Relaxed structures: R-3m CsICl2(10-11) on P42/mnm SnO2(100)

4 cells of CsICl2(10-11) on 7 of SnO2(100), with [2-31-1] along [02-1]; the film is strained by −0.4% and −3.9% in the plane and +1.5% along its normal. The learned potential PET-MAD placed the film on the substrate, for up to three pairs of terminations. DFT then relaxed up to 6 Å on each side of the interface, with the rest of the substrate held and the rest of the film rigid, and the same atoms of each slab alone.

The strained slab of R-3m CsICl2(10-11) alone (32 Cl, 16 Cs and 16 I atoms), relaxed in r2SCAN+rVV10:
64
Lattice="3.2048 9.5039 0 -9.6145 4.7519 0 0 0 33.6" pbc="T T F"
I 1.262 6.287 6.683
I -3.543 8.635 6.68
Cl -0.624 4.556 6.765
Cl -5.429 6.899 6.753
Cl -1.639 10.359 6.827
Cl -6.446 12.763 6.826
Cs -3.065 5.636 8.916
Cs -7.856 8.018 8.892
Cs -3.978 11.621 8.938
Cs 0.831 9.246 8.961
Cl -1.536 2.836 10.324
Cl -6.348 5.21 10.313
Cl -2.306 8.776 10.419
Cl -7.112 11.15 10.42
I -3.832 2.532 11.397
I -8.641 4.907 11.393
I 0.193 6.082 11.415
I -4.614 8.459 11.416
Cl -2.119 5.779 12.474
Cl -6.926 8.155 12.474
Cl 1.887 9.343 12.474
Cl -2.92 11.719 12.474
Cs -0.538 2.974 13.939
Cs -5.345 5.35 13.939
Cs -1.339 8.914 13.939
Cs -6.146 11.29 13.939
Cl -3.762 2.542 15.4
Cl -8.569 4.918 15.4
Cl 0.244 6.106 15.4
Cl -4.563 8.482 15.4
I -2.066 5.794 16.447
I -6.873 8.17 16.447
I 1.941 9.358 16.447
I -2.867 11.734 16.447
Cl 0.434 3.099 17.492
Cl -4.374 5.475 17.492
Cl -0.367 9.039 17.492
Cl -5.175 11.415 17.492
Cs -2.792 2.67 18.957
Cs -7.6 5.046 18.957
Cs 1.214 6.234 18.957
Cs -3.594 8.61 18.957
Cl -2.011 5.802 20.418
Cl -6.818 8.178 20.418
Cl 1.995 9.366 20.418
Cl -2.812 11.742 20.418
I -0.303 9.081 21.448
I -5.11 11.457 21.448
I 0.54 3.077 21.567
I -4.267 5.453 21.567
Cl -2.614 8.755 22.474
Cl -7.421 11.13 22.474
Cl -1.721 2.778 22.75
Cl -6.529 5.154 22.75
Cs -0.897 6.017 23.882
Cs -5.704 8.393 23.882
Cs 2.843 9.346 24.126
Cs -1.965 11.722 24.126
Cl -0.287 9.12 25.629
Cl -5.095 11.496 25.629
I -2.624 8.197 26.438
I -7.431 10.573 26.438
Cl -0.037 4.815 26.974
Cl -4.844 7.191 26.974

The interface (32 Cl, 16 Cs, 16 I, 112 O and 56 Sn atoms), relaxed in r2SCAN+rVV10:
232
Lattice="3.2048 9.5039 0 -9.6145 4.7519 0 0 0 56" pbc="T T F"
O -3.206 1.725 7.309
O -0.001 1.725 7.309
O -6.411 6.477 7.309
O -3.206 6.477 7.309
O -0.001 6.477 7.309
O -6.411 11.229 7.309
O -3.206 11.229 7.309
Sn -1.604 2.321 8.343
Sn -8.013 7.073 8.343
Sn -4.808 7.073 8.343
Sn -1.603 7.073 8.343
Sn 1.601 7.073 8.343
Sn -4.808 11.825 8.343
Sn -1.603 11.825 8.343
O -6.41 3.425 9.202
O -3.205 3.425 9.202
O 0 3.425 9.202
O -6.41 8.177 9.202
O -3.205 8.177 9.202
O 0 8.177 9.202
O -6.41 12.929 9.202
O -1.604 0.973 9.86
O -8.013 5.725 9.86
O -4.809 5.725 9.86
O -1.604 5.725 9.86
O 1.601 5.725 9.86
O -4.809 10.477 9.86
O -1.604 10.477 9.86
Sn -0.001 0.005 10.745
Sn -6.411 4.757 10.745
Sn -3.206 4.757 10.745
Sn -0.001 4.757 10.745
Sn -6.411 9.509 10.745
Sn -3.206 9.509 10.745
Sn -0.001 9.509 10.745
O -4.809 3.822 11.652
O -1.604 3.822 11.652
O -8.013 8.574 11.652
O -4.809 8.574 11.652
O -1.604 8.574 11.652
O 1.601 8.574 11.652
O -4.809 13.326 11.652
O 0 1.451 12.204
O -6.41 6.203 12.204
O -3.205 6.203 12.204
O 0 6.203 12.204
O -6.41 10.955 12.204
O -3.205 10.955 12.204
O 0 10.955 12.204
Sn -4.807 2.376 13.117
Sn -1.602 2.376 13.117
Sn -8.012 7.128 13.117
Sn -4.807 7.128 13.117
Sn -1.602 7.128 13.117
Sn 1.602 7.128 13.117
Sn -4.807 11.88 13.117
O -6.41 3.3 14.04
O -3.205 3.3 14.04
O 0 3.3 14.04
O -6.41 8.052 14.04
O -3.205 8.052 14.04
O 0 8.052 14.04
O -6.41 12.803 14.04
O -1.602 0.923 14.569
O -8.012 5.676 14.569
O -4.807 5.676 14.569
O -1.602 5.675 14.569
O 1.602 5.676 14.569
O -4.807 10.427 14.569
O -1.602 10.427 14.569
Sn 0 0 15.493
Sn -6.41 4.752 15.493
Sn -3.205 4.752 15.493
Sn 0 4.752 15.493
Sn -6.41 9.504 15.493
Sn -3.205 9.504 15.493
Sn 0 9.504 15.493
O -4.807 3.828 16.416
O -1.602 3.828 16.416
O -8.012 8.58 16.416
O -4.807 8.58 16.416
O -1.602 8.58 16.416
O 1.602 8.58 16.416
O -4.807 13.332 16.416
O 0 1.452 16.945
O -6.41 6.204 16.945
O -3.205 6.204 16.945
O 0 6.204 16.945
O -6.41 10.956 16.945
O -3.205 10.956 16.945
O 0 10.956 16.945
Sn -4.807 2.376 17.869
Sn -1.602 2.376 17.869
Sn -8.012 7.128 17.869
Sn -4.807 7.128 17.869
Sn -1.602 7.128 17.869
Sn 1.602 7.128 17.869
Sn -4.807 11.88 17.869
O -6.41 3.3 18.792
O -3.205 3.3 18.792
O 0 3.3 18.792
O -6.41 8.052 18.792
O -3.205 8.052 18.792
O 0 8.052 18.792
O -6.41 12.803 18.792
O -1.602 0.923 19.321
O -8.012 5.676 19.321
O -4.807 5.676 19.321
O -1.602 5.675 19.321
O 1.602 5.676 19.321
O -4.807 10.427 19.321
O -1.602 10.427 19.321
Sn 0 0 20.245
Sn -6.41 4.752 20.245
Sn -3.205 4.752 20.245
Sn 0 4.752 20.245
Sn -6.41 9.504 20.245
Sn -3.205 9.504 20.245
Sn 0 9.504 20.245
O -1.603 8.578 21.145
O 1.598 8.581 21.142
O -4.804 13.336 21.148
O -4.802 3.824 21.154
O -1.596 3.823 21.174
O -8.015 8.577 21.183
O -4.81 8.574 21.173
O -0.002 1.437 21.727
O -6.411 6.199 21.718
O -3.217 6.198 21.703
O -0.005 6.211 21.674
O -3.198 10.938 21.721
O 0.003 10.936 21.725
O -6.389 10.959 21.68
Sn -4.803 2.394 22.623
Sn -1.595 2.36 22.635
Sn -8.011 7.116 22.644
Sn -4.813 7.126 22.637
Sn -1.607 7.134 22.581
Sn 1.603 7.127 22.573
Sn -4.798 11.907 22.613
O -6.432 12.86 23.435
O -3.175 3.337 23.502
O -6.394 3.365 23.487
O -3.194 8.108 23.493
O -0.012 8.087 23.491
O 0.003 3.314 23.578
O -6.42 8.08 23.565
O 1.618 5.744 24.045
O -1.6 5.795 24.1
O -4.815 10.551 24.144
O -1.615 1.023 24.214
O -8.023 5.751 24.157
O -4.79 5.814 24.192
O -1.582 10.537 24.158
Sn -3.194 4.692 24.997
Sn 0.013 4.773 24.983
Sn 0.003 9.413 25.022
Sn -6.392 9.474 25.027
Sn -3.192 9.485 24.956
Sn -6.414 14.129 25.006
Sn -6.424 4.687 25.083
O -4.77 3.935 25.927
O 1.579 8.584 25.946
O -4.832 13.292 25.872
O -4.756 8.822 26.023
O -1.569 4.264 26.109
O -1.627 8.849 26.085
O -8.008 9.165 26.179
Cl -6.776 6.471 27.074
I 0.194 1.723 27.482
Cl -2.288 1.585 27.803
Cl -4.924 11.054 28.419
Cs -3.429 8.095 28.636
I -2.867 12.501 28.604
Cl -4.125 4.735 28.869
Cs 1.669 7.685 28.894
Cs -1.739 3.434 30.734
Cs -6.668 5.893 30.793
Cl -1.256 6.891 31.144
Cl -6.084 9.353 31.196
Cl -0.281 0.358 31.353
Cl -4.78 3.159 32.14
I -3.316 6.562 32.64
I -8.084 8.943 32.649
I 0.736 9.741 32.753
I -3.916 12.293 33.023
Cl -0.629 3.73 34.035
Cl -5.436 6.106 34.035
Cl -1.43 9.67 34.035
Cl -6.237 12.046 34.035
Cs -3.855 3.3 35.5
Cs -8.662 5.676 35.5
Cs 0.151 6.864 35.5
Cs -4.656 9.241 35.5
Cl -3.074 6.433 36.961
Cl -7.881 8.809 36.961
Cl 0.933 9.997 36.961
Cl -3.875 12.373 36.961
I -0.576 3.745 38.007
I -5.383 6.121 38.007
I -1.377 9.685 38.007
I -6.184 12.061 38.007
Cl -2.884 3.426 39.053
Cl -7.691 5.802 39.053
Cl 1.122 6.99 39.053
Cl -3.685 9.366 39.053
Cs -2.104 6.561 40.517
Cs -6.911 8.937 40.517
Cs 1.902 10.125 40.517
Cs -2.905 12.5 40.517
Cl -0.521 3.753 41.979
Cl -5.328 6.129 41.979
Cl -1.322 9.693 41.979
Cl -6.129 12.069 41.979
I -2.827 3.469 43
I -7.634 5.845 43
I 1.231 6.97 43.135
I -3.576 9.346 43.135
Cl -0.331 0.769 44.018
Cl -5.138 3.145 44.018
Cl -1.024 6.674 44.333
Cl -5.831 9.05 44.333
Cs -0.222 9.907 45.456
Cs -5.029 12.283 45.456
Cs 0.338 3.739 45.684
Cs -4.47 6.115 45.684
Cl -2.788 3.529 47.179
Cl -7.596 5.904 47.179
I -0.313 0.225 47.998
I -5.12 2.601 47.998
Cl 0.672 8.727 48.553
Cl -4.135 11.103 48.553

The strained slab of R-3m CsICl2(10-11) alone (32 Cl, 16 Cs and 16 I atoms), relaxed in r2SCAN+rVV10:
64
Lattice="3.2048 9.5039 0 -9.6145 4.7519 0 0 0 34.56" pbc="T T F"
Cl -2.572 4.734 6.745
Cl -7.376 7.114 6.746
I 0.045 1.369 7.343
I -4.763 3.744 7.343
Cl 0.894 9.937 8.203
Cl -3.914 12.313 8.203
Cs -2.22 9.741 9.591
Cs -7.027 12.117 9.591
Cs -1.691 3.545 9.815
Cs -6.498 5.921 9.815
Cl -0.87 6.8 10.99
Cl -5.677 9.176 10.991
Cl 0.037 0.819 11.301
Cl -4.77 3.195 11.301
I -3.129 6.499 12.148
I -7.936 8.875 12.148
I 0.931 9.998 12.296
I -3.876 12.375 12.296
Cl -0.584 3.779 13.308
Cl -5.392 6.155 13.308
Cl -1.386 9.719 13.308
Cl -6.193 12.095 13.308
Cs -3.81 3.35 14.773
Cs -8.618 5.726 14.773
Cs 0.196 6.914 14.773
Cs -4.612 9.29 14.773
Cl -3.029 6.482 16.234
Cl -7.836 8.858 16.234
Cl 0.977 10.046 16.234
Cl -3.83 12.422 16.234
I -0.531 3.794 17.281
I -5.338 6.17 17.281
I -1.332 9.734 17.281
I -6.139 12.11 17.281
Cl -2.839 3.475 18.326
Cl -7.646 5.851 18.326
Cl 1.167 7.039 18.326
Cl -3.64 9.415 18.326
Cs -1.258 0.67 19.791
Cs -6.065 3.046 19.791
Cs -2.059 6.61 19.791
Cs -6.866 8.986 19.791
Cl -0.476 3.803 21.252
Cl -5.284 6.178 21.252
Cl -1.277 9.742 21.252
Cl -6.085 12.118 21.252
I -2.782 3.519 22.273
I -7.589 5.895 22.273
I 1.276 7.019 22.409
I -3.532 9.395 22.409
Cl -0.286 0.818 23.291
Cl -5.094 3.194 23.291
Cl -0.979 6.723 23.606
Cl -5.787 9.099 23.606
Cs -0.177 9.956 24.73
Cs -4.984 12.332 24.73
Cs 0.382 3.788 24.958
Cs -4.425 6.165 24.958
Cl -2.744 3.578 26.452
Cl -7.551 5.954 26.452
I -0.269 0.274 27.272
I -5.076 2.65 27.272
Cl 0.717 8.776 27.827
Cl -4.091 11.152 27.827
